Pd4Ge4SeS3 (P1)

This crystal was built from PdGeS (Pca21; itself a constructed crystal) by replacing 25% of the S by Se in an ordered pattern.

How was it computed?
Structure relaxed by r2SCAN in the program VASP. Also run on that structure: the hybrid HSE06 (VASP). Relaxed separately: PBEsol (VASP).

Computing times, on virtual CPUs of a shared Intel Xeon server
Method | k-points | One run
r2SCAN (VASP) | 4×4×4 | not given
PBEsol (VASP) | 4×4×4 | not given
mBJ (VASP) | 4×4×4 | not given
TASK (GPAW) | 4×4×4 | 8 min on 8 CPUs
SCAN0 (VASP) | 2×2×2 | not given
HSE06 (VASP) | 2×2×2 | not given
One run is the wall time to compute the 12-atom cell from scratch, at fixed geometry with those k-points, plus any analysis of its bands, orbitals and charges, which differs between methods.

The formation energy's elemental references include the S8 molecule.

Where are the atoms?
The crystal is triclinic (P1). Its primitive cell in fractional coordinates:
a, b, c = 5.949, 6.016, 5.915 Å; α, β, γ = 90.35°, 90.4°, 90.39°
Se 0.119 0.8659 0.1153
S 0.8851 0.1386 0.6114
S 0.3868 0.8601 0.6133
S 0.6167 0.1412 0.1108
Ge 0.1083 0.3672 0.3924
Ge 0.8839 0.626 0.8834
Ge 0.3909 0.3664 0.8902
Ge 0.6079 0.6329 0.3904
Pd 0.0024 0.2546 0.9989
Pd 0.9941 0.7481 0.5056
Pd 0.4956 0.2502 0.5002
Pd 0.5092 0.7487 0.9983

What does the calculation predict?
Property | Method and value
Band gap (eV) | r2SCAN gives 0.14, HSE06 gives 0.32, PBEsol gives 0.04
Formation energy (eV/atom) | r2SCAN gives −0.483, PBEsol gives −0.504
Volume per atom (Å³) | r2SCAN gives 17.64, PBEsol gives 17.15

What is known of its stability?
At 0 K, the machine-learned potential PET-OMat-S finds no imaginary vibration at the zone centre. Its r2SCAN energy of mixing from PdGeS and PdGeSe in the Pca21 structure is +7 meV/atom.